Relaxed structures from a DFT study of P on Ga's site at the As core of the 90° Shockley partial in GaAs (F-43m)

They can include metastable forms and reference structures, such as a clean host or a free molecule. Learned potentials proposed many of the starting structures, and made any amorphous part.

The defect in the dipole's cell (As288Ga287P), relaxed in r2SCAN:
576
Lattice="19.6274 -19.6999 0.0151 21.968 19.6999 -0.0305 0 0 16.0337" pbc="T T T"
As 20.429 -16.823 0.013
Ga 22.721 -15.994 0.011
As 15.682 -13.529 0.014
As 22.625 -13.536 0.007
Ga 18.005 -12.708 0.013
As 10.983 -10.247 0.026
As 17.977 -10.248 0.009
Ga 20.298 -9.432 0.005
As 20.338 -6.973 0.004
Ga 29.51 -6.184 0.008
Ga 8.598 -6.114 0.02
Ga 15.71 -6.141 0.001
Ga 22.656 -6.148 -0.002
As 8.503 -3.658 0.018
As 22.787 -3.69 -0.005
As 29.564 -3.721 0.007
Ga 3.806 -2.863 0.014
Ga 18.197 -2.873 0.001
As 18.527 -0.43 0.002
Ga 1.098 0.417 0.023
Ga 20.843 0.421 -0.009
As 35.44 2.83 0.009
As 21.139 2.869 0
As 28.158 2.897 0.008
Ga 16.641 3.738 0
Ga 23.469 3.71 0.005
Ga 37.753 3.712 -0.008
As 30.596 6.118 0.044
As 16.714 6.173 0.001
As 23.582 6.165 0.002
Ga 19.006 6.985 -0.005
Ga 25.91 6.985 0.012
Ga 32.938 6.964 0.007
As 19.027 9.432 -0.006
As 25.947 9.444 0.001
Ga 14.425 10.216 -0.006
Ga 21.322 10.264 -0.011
Ga 28.274 10.266 0.016
As 14.395 12.669 0.012
As 21.28 12.72 -0.019
As 28.248 12.729 -0.005
Ga 23.582 13.547 -0.016
As 23.468 16.002 -0.025
Ga 31.856 -2.956 0.134
As 3.44 -0.413 0.079
Ga 7.905 0.398 0.058
Ga 30.572 3.636 0.11
Ga 13.885 0.611 0.27
As 32.427 -0.588 0.723
Ga 11.64 0.606 1.301
As 34.718 -0.608 1.751
Ga 12.183 -6.05 1.946
As 12.245 -3.569 1.853
As 10.967 2.929 1.892
Ga 8.704 7.009 1.941
As 16.977 -16.815 2.016
Ga 19.283 -15.985 2.018
As 19.171 -13.532 2.014
As 26.046 -13.505 1.986
Ga 14.472 -12.743 2.02
Ga 21.477 -12.714 2.01
As 14.47 -10.261 2.012
As 21.445 -10.259 2.007
As 28.307 -10.258 1.983
Ga 30.614 -9.507 1.989
Ga 9.82 -9.386 2.036
Ga 16.807 -9.433 2.015
Ga 23.746 -9.431 2.005
As 30.607 -7.077 1.992
As 16.849 -6.965 2.019
As 23.777 -6.978 2.003
As 9.832 -6.895 2.02
Ga 19.187 -6.154 2.011
Ga 26.081 -6.169 1.998
As 5.022 -3.667 2.026
As 19.319 -3.695 2.016
As 26.175 -3.712 1.999
Ga 35.098 -3.029 1.987
Ga 21.657 -2.86 2.002
Ga 28.471 -2.91 2.017
Ga 14.69 -2.814 1.981
As 28.764 -0.453 1.972
As 21.938 -0.408 2.006
Ga 17.498 0.4 2.034
Ga 24.274 0.433 1.973
Ga 39.256 0.431 1.972
As 4.235 2.873 2
As 17.718 2.855 2.001
As 24.626 2.879 2.006
Ga 34.15 3.574 2.017
Ga 20.018 3.693 2.007
Ga 26.994 3.7 2.031
Ga 6.49 3.753 1.959
Ga 13.21 3.815 1.965
As 20.131 6.148 2
As 34.1 6.076 2.002
As 13.269 6.235 1.994
As 27.08 6.162 2.021
Ga 15.572 6.984 1.994
Ga 22.436 6.987 2.005
As 15.577 9.425 1.996
As 22.474 9.446 1.997
As 29.464 9.439 2.023
Ga 17.868 10.24 1.991
Ga 24.787 10.277 2.003
As 17.826 12.69 1.982
As 24.761 12.737 1.992
Ga 20.111 13.527 1.981
Ga 27.08 13.573 2.002
As 19.983 15.98 1.962
Ga 22.268 16.819 1.97
As 21.944 19.275 1.985
Ga 32.889 -6.293 2.07
Ga 7.344 -2.79 2.064
As 15.207 -0.404 2.061
Ga 4.642 0.424 2.066
Ga 29.434 6.953 2.057
As 32.844 -3.862 2.163
As 7.026 -0.338 2.202
As 31.7 2.777 2.155
Ga 31.016 0.403 2.462
As 11.749 -0.363 3.631
Ga 11.193 -2.752 3.913
As 38.064 -0.43 3.92
Ga 27.639 0.408 3.938
Ga 35.679 0.413 3.896
Ga 9.856 3.798 3.921
As 9.845 6.23 3.937
As 20.435 -16.824 4.02
Ga 22.728 -15.995 4.022
As 15.675 -13.544 4.02
As 22.618 -13.545 4.014
Ga 17.999 -12.719 4.017
Ga 24.91 -12.723 4.006
As 10.984 -10.263 4.032
As 17.975 -10.26 4.015
As 24.868 -10.276 4.006
Ga 27.162 -9.479 3.993
Ga 13.308 -9.388 4.009
Ga 20.295 -9.441 4.011
As 20.336 -6.984 4.011
As 27.162 -7.045 4.001
As 13.33 -6.899 3.985
Ga 29.469 -6.331 3.999
Ga 22.649 -6.153 4.007
Ga 15.689 -6.112 4.023
Ga 8.675 -5.999 4.03
As 29.463 -3.915 3.995
As 36.229 -3.771 4.009
As 22.771 -3.698 4.008
As 15.788 -3.646 4.032
As 8.699 -3.492 4.032
Ga 3.776 -2.875 4.015
Ga 18.174 -2.855 4.023
Ga 25.082 -2.871 4.005
As 3.434 -0.421 4.018
As 25.338 -0.417 3.992
Ga 1.116 0.421 3.996
Ga 14.048 0.39 4.046
Ga 20.853 0.419 4.042
As 28.141 2.834 4.046
As 14.282 2.863 3.953
As 21.15 2.869 4.011
As 35.408 2.855 4.008
As 7.571 2.997 3.988
Ga 16.579 3.67 3.993
Ga 23.48 3.708 4.01
Ga 37.748 3.697 3.984
As 16.685 6.123 3.989
As 23.594 6.17 4.008
Ga 32.941 6.942 4.019
Ga 12.136 7.012 3.995
Ga 18.98 6.956 3.997
Ga 25.921 7.003 4.019
As 12.129 9.441 3.996
As 19.013 9.409 3.988
As 25.968 9.469 4.008
Ga 14.438 10.189 4.01
Ga 21.308 10.251 3.996
Ga 28.302 10.306 4.018
As 14.422 12.622 4.032
As 21.271 12.707 3.984
As 28.307 12.79 4.002
Ga 16.687 13.479 3.996
Ga 23.571 13.537 3.99
As 23.445 15.99 3.978
Ga 18.843 16.818 3.968
As 18.512 -0.411 4.085
As 30.596 6.095 4.087
Ga 31.674 -3.042 4.207
Ga 30.565 3.606 4.159
Ga 8.065 0.607 4.288
As 31.15 -0.642 4.779
Ga 10.303 0.595 5.326
As 28.854 -0.619 5.792
As 34.762 -0.491 5.945
Ga 39.239 0.417 5.934
As 10.936 2.918 5.903
As 16.954 -16.827 6.023
Ga 19.268 -15.998 6.023
As 19.16 -13.542 6.024
As 26.043 -13.506 6.023
Ga 14.506 -12.707 6.025
Ga 21.469 -12.724 6.021
As 21.435 -10.268 6.018
As 28.31 -10.264 5.996
As 14.488 -10.238 6.01
Ga 30.612 -9.491 6.019
Ga 9.82 -9.393 6.035
Ga 16.821 -9.426 6.018
Ga 23.736 -9.444 6.009
As 30.606 -7.06 6.023
As 16.863 -6.966 6.012
As 23.763 -6.993 6.013
As 9.83 -6.901 6.031
Ga 32.901 -6.302 6.048
Ga 19.199 -6.154 6.017
Ga 26.067 -6.202 6.009
Ga 12.179 -6.053 6.009
As 26.141 -3.755 6.018
As 4.994 -3.696 6.012
As 19.334 -3.699 6.016
As 12.231 -3.567 6.005
Ga 28.439 -3.025 5.989
Ga 35.079 -2.952 6.002
Ga 21.673 -2.864 6.022
Ga 7.303 -2.81 6.013
As 21.988 -0.416 6.029
Ga 24.306 0.438 6.019
As 4.231 2.876 6.013
As 17.691 2.859 6.008
As 24.618 2.885 6.022
Ga 13.227 3.704 5.966
Ga 20.007 3.686 6.007
Ga 26.974 3.704 6.023
Ga 6.496 3.754 6.018
As 20.12 6.146 6.005
As 34.152 6.143 6.022
As 13.255 6.153 5.981
As 27.076 6.165 6.026
Ga 15.56 6.927 5.993
Ga 8.708 6.997 5.959
Ga 22.429 6.98 6.007
As 15.589 9.362 5.99
As 22.467 9.438 6.002
As 29.459 9.448 6.03
Ga 17.873 10.209 5.993
Ga 24.78 10.266 6.008
As 17.848 12.656 5.98
As 24.748 12.723 5.996
Ga 20.121 13.527 5.986
Ga 27.065 13.551 5.997
As 20.001 15.984 5.976
Ga 22.282 16.827 5.984
As 21.966 19.286 5.968
As 32.87 -3.868 6.145
Ga 14.644 -2.785 6.057
As 6.744 -0.401 6.094
Ga 4.463 0.413 6.055
Ga 17.312 0.414 6.075
Ga 34.227 3.675 6.057
Ga 29.423 6.969 6.065
As 14.922 -0.335 6.198
As 31.902 2.802 6.181
Ga 32.53 0.408 6.507
As 10.193 -0.39 7.636
Ga 10.815 -2.776 7.912
Ga 27.909 0.426 7.939
Ga 35.913 0.367 7.907
Ga 9.868 3.764 7.923
As 20.429 -16.825 8.029
Ga 22.721 -15.997 8.027
As 15.679 -13.536 8.033
As 22.624 -13.539 8.024
Ga 18.002 -12.712 8.031
Ga 24.906 -12.68 8.015
As 10.983 -10.253 8.043
As 17.976 -10.25 8.028
As 24.882 -10.236 8.014
Ga 13.317 -9.416 8.018
Ga 20.297 -9.433 8.025
Ga 27.186 -9.44 7.999
As 20.339 -6.974 8.026
As 27.21 -6.991 8.012
As 13.359 -6.944 7.992
Ga 29.513 -6.207 8.023
Ga 8.596 -6.114 8.035
Ga 15.709 -6.141 8.018
Ga 22.658 -6.148 8.023
As 36.231 -3.815 7.982
As 8.501 -3.658 8.033
As 15.837 -3.686 8.013
As 22.799 -3.688 8.032
As 29.582 -3.749 8.029
Ga 3.807 -2.863 8.029
Ga 18.197 -2.871 8.019
Ga 25.128 -2.859 8.035
As 18.527 -0.426 8.017
As 25.515 -0.414 7.96
As 38.216 -0.444 7.972
Ga 1.098 0.416 8.041
Ga 20.844 0.422 8.005
As 35.438 2.81 8.041
As 7.625 2.876 7.998
As 21.137 2.871 8.015
As 28.185 2.864 8.005
As 14.355 2.993 8.004
Ga 16.638 3.74 8.013
Ga 23.467 3.712 8.019
Ga 37.749 3.704 8.013
As 9.837 6.197 7.958
As 16.711 6.173 8.01
As 23.579 6.167 8.017
Ga 12.136 6.965 7.984
Ga 19.001 6.985 8.01
Ga 25.908 6.984 8.027
Ga 32.938 6.957 8.026
As 12.135 9.395 7.99
As 19.024 9.432 8.007
As 25.945 9.444 8.017
Ga 14.449 10.133 7.992
Ga 21.319 10.265 8.005
Ga 28.272 10.265 8.031
As 14.449 12.556 7.984
As 21.28 12.72 7.996
As 28.246 12.729 8.011
Ga 16.706 13.444 7.98
Ga 23.582 13.548 8.001
As 23.469 16.002 7.99
Ga 18.848 16.793 7.987
As 3.44 -0.414 8.096
Ga 7.903 0.395 8.074
Ga 30.592 3.601 8.138
As 30.604 6.094 8.065
Ga 31.898 -3.051 8.238
Ga 13.881 0.612 8.286
As 32.4 -0.657 8.815
Ga 11.638 0.604 9.319
As 34.704 -0.661 9.78
As 12.243 -3.568 9.868
As 10.965 2.926 9.91
As 16.982 -16.817 10.034
Ga 19.287 -15.984 10.035
As 19.174 -13.531 10.032
As 26.042 -13.509 10.004
Ga 14.472 -12.745 10.038
Ga 21.481 -12.711 10.027
As 14.471 -10.262 10.029
As 21.451 -10.255 10.025
As 28.301 -10.27 9.999
Ga 30.608 -9.539 10.008
Ga 9.819 -9.385 10.05
Ga 16.807 -9.433 10.033
Ga 23.754 -9.425 10.024
As 30.615 -7.114 10
As 16.849 -6.965 10.037
As 23.792 -6.972 10.025
As 9.831 -6.894 10.034
Ga 32.942 -6.498 10.028
Ga 19.187 -6.152 10.03
Ga 26.099 -6.161 10.018
Ga 12.182 -6.049 9.961
As 5.021 -3.667 10.042
As 19.317 -3.692 10.035
As 26.235 -3.707 10.047
Ga 35.105 -3.085 10.007
Ga 21.655 -2.856 10.022
Ga 28.544 -2.888 10.037
Ga 14.687 -2.812 9.996
As 21.962 -0.407 10.004
As 28.796 -0.443 10.023
Ga 17.496 0.406 10.049
Ga 24.311 0.434 9.957
Ga 39.263 0.428 9.994
As 4.234 2.871 10.017
As 17.714 2.862 10.019
As 24.632 2.879 10.012
Ga 34.144 3.57 10.044
Ga 6.488 3.75 9.977
Ga 20.015 3.696 10.022
Ga 27.005 3.682 10.032
Ga 13.209 3.811 9.983
As 27.085 6.15 10.025
As 34.101 6.073 10.021
As 13.27 6.229 10.011
As 20.126 6.151 10.016
Ga 8.699 6.999 9.959
Ga 15.578 6.963 10.017
Ga 22.433 6.989 10.021
As 15.588 9.395 10.019
As 22.471 9.447 10.014
As 29.463 9.437 10.034
Ga 17.873 10.229 10.012
Ga 24.785 10.277 10.019
As 17.837 12.677 10.006
As 24.759 12.737 10.009
Ga 20.119 13.521 10.003
Ga 27.079 13.573 10.018
As 20.005 15.974 9.991
Ga 22.283 16.819 9.994
As 21.95 19.275 10.006
Ga 7.344 -2.791 10.08
As 15.206 -0.402 10.076
Ga 4.643 0.423 10.083
Ga 29.436 6.95 10.066
As 32.916 -4.113 10.169
As 7.026 -0.339 10.22
As 31.713 2.735 10.193
Ga 31.047 0.348 10.637
As 11.751 -0.363 11.649
Ga 11.192 -2.752 11.93
As 38.062 -0.431 11.937
Ga 35.674 0.407 11.902
Ga 9.855 3.795 11.939
As 20.442 -16.818 12.037
Ga 22.735 -15.987 12.039
As 15.679 -13.542 12.036
As 22.629 -13.532 12.032
Ga 18.003 -12.717 12.033
Ga 24.922 -12.704 12.023
As 10.984 -10.255 12.047
As 17.979 -10.258 12.031
As 24.894 -10.249 12.023
Ga 13.309 -9.384 12.024
Ga 20.299 -9.438 12.028
Ga 27.194 -9.439 12.009
As 20.34 -6.981 12.027
As 27.227 -6.985 12.015
As 13.329 -6.896 12.001
Ga 29.556 -6.269 12.01
Ga 15.687 -6.109 12.038
Ga 22.653 -6.149 12.023
Ga 8.675 -5.998 12.045
As 29.682 -3.798 12.034
As 36.245 -3.781 12.031
As 22.778 -3.694 12.022
As 15.784 -3.644 12.047
As 8.699 -3.492 12.048
Ga 3.781 -2.876 12.035
Ga 18.167 -2.851 12.035
Ga 25.091 -2.865 12.022
P 31.88 -2.935 12.042
As 3.438 -0.421 12.036
As 25.317 -0.411 11.999
Ga 1.123 0.425 12.014
Ga 20.863 0.421 12.043
Ga 27.604 0.431 11.966
As 14.282 2.863 11.971
As 21.151 2.872 12.022
As 35.415 2.856 12.023
As 7.57 2.996 12.006
Ga 16.579 3.673 12.017
Ga 23.482 3.706 12.02
Ga 37.752 3.699 12
As 16.683 6.126 12.023
As 9.844 6.226 11.955
As 23.594 6.168 12.02
Ga 12.136 7.003 12.014
Ga 18.98 6.954 12.019
Ga 25.923 6.996 12.025
Ga 32.941 6.953 12.031
As 12.132 9.429 12.016
As 19.013 9.407 12.014
As 25.969 9.465 12.019
Ga 14.453 10.147 12.042
Ga 21.309 10.249 12.017
Ga 28.301 10.306 12.03
As 21.272 12.705 12.008
As 28.307 12.79 12.017
Ga 16.696 13.467 12.018
Ga 23.572 13.535 12.01
As 23.451 15.989 12.001
Ga 18.854 16.82 11.986
As 18.518 -0.409 12.093
Ga 14.049 0.39 12.063
As 28.143 2.848 12.06
As 30.596 6.108 12.097
As 14.445 12.568 12.053
Ga 30.573 3.623 12.167
Ga 8.065 0.606 12.306
As 30.976 -0.694 13
Ga 10.304 0.595 13.344
As 28.71 -0.478 13.93
As 34.724 -0.459 13.945
Ga 39.243 0.422 13.947
As 10.937 2.919 13.921
As 16.959 -16.822 14.037
Ga 19.272 -15.993 14.039
As 19.165 -13.537 14.04
As 26.044 -13.501 14.041
Ga 14.515 -12.692 14.04
Ga 21.475 -12.718 14.037
As 21.443 -10.261 14.034
As 28.311 -10.258 14.014
As 14.492 -10.227 14.025
Ga 30.612 -9.495 14.033
Ga 16.824 -9.42 14.033
Ga 23.746 -9.433 14.023
As 30.603 -7.06 14.047
As 16.863 -6.962 14.027
As 23.78 -6.982 14.024
As 9.831 -6.898 14.047
Ga 32.889 -6.309 14.025
Ga 19.198 -6.152 14.029
Ga 26.087 -6.184 14.018
Ga 12.179 -6.051 14.026
As 32.82 -3.847 14.027
As 4.997 -3.697 14.032
As 19.326 -3.698 14.026
As 26.195 -3.74 14.009
As 12.231 -3.565 14.023
Ga 21.662 -2.863 14.027
Ga 28.483 -2.908 14.013
Ga 35.057 -2.914 13.978
Ga 7.305 -2.81 14.032
As 21.972 -0.415 14.04
Ga 24.283 0.446 14.03
As 4.232 2.879 14.031
As 17.694 2.857 14.027
As 24.615 2.889 14.036
Ga 13.229 3.704 13.985
Ga 20.011 3.683 14.024
Ga 26.969 3.714 14.037
Ga 6.497 3.756 14.035
As 20.123 6.143 14.024
As 13.257 6.153 14.003
As 27.073 6.173 14.039
As 34.161 6.169 14.033
Ga 15.558 6.938 14.031
Ga 8.708 7.001 13.974
Ga 22.434 6.976 14.024
As 15.583 9.378 14.047
As 22.47 9.435 14.02
As 29.458 9.457 14.044
Ga 17.873 10.211 14.019
Ga 24.783 10.262 14.023
As 17.843 12.658 14.012
As 24.751 12.72 14.014
Ga 20.118 13.528 14.008
Ga 27.067 13.549 14.015
As 20 15.986 13.997
Ga 22.283 16.829 14.004
As 21.968 19.288 13.983
Ga 9.82 -9.388 14.051
Ga 14.644 -2.784 14.074
As 6.745 -0.401 14.113
Ga 4.465 0.415 14.073
Ga 17.319 0.413 14.089
Ga 34.238 3.711 14.063
Ga 29.419 6.981 14.074
As 14.927 -0.335 14.214
As 31.91 2.872 14.192
Ga 32.487 0.486 14.483
As 10.195 -0.389 15.654
Ga 10.816 -2.775 15.931
Ga 35.909 0.391 15.893
Ga 9.871 3.77 15.94
Ga 24.908 -12.676 16.032
As 24.884 -10.231 16.031
Ga 13.318 -9.413 16.035
Ga 27.188 -9.432 16.018
As 27.211 -6.982 16.028
As 13.36 -6.941 16.009
As 36.185 -3.789 15.981
As 15.837 -3.686 16.03
Ga 25.111 -2.858 16.017
As 25.426 -0.406 16.008
As 38.208 -0.433 15.979
Ga 27.764 0.479 16.003
As 7.627 2.88 16.015
As 14.358 2.993 16.023
As 9.841 6.206 15.973
Ga 12.139 6.976 16.002
As 12.134 9.41 16.009
Ga 16.684 13.468 15.997
Ga 18.819 16.803 15.988
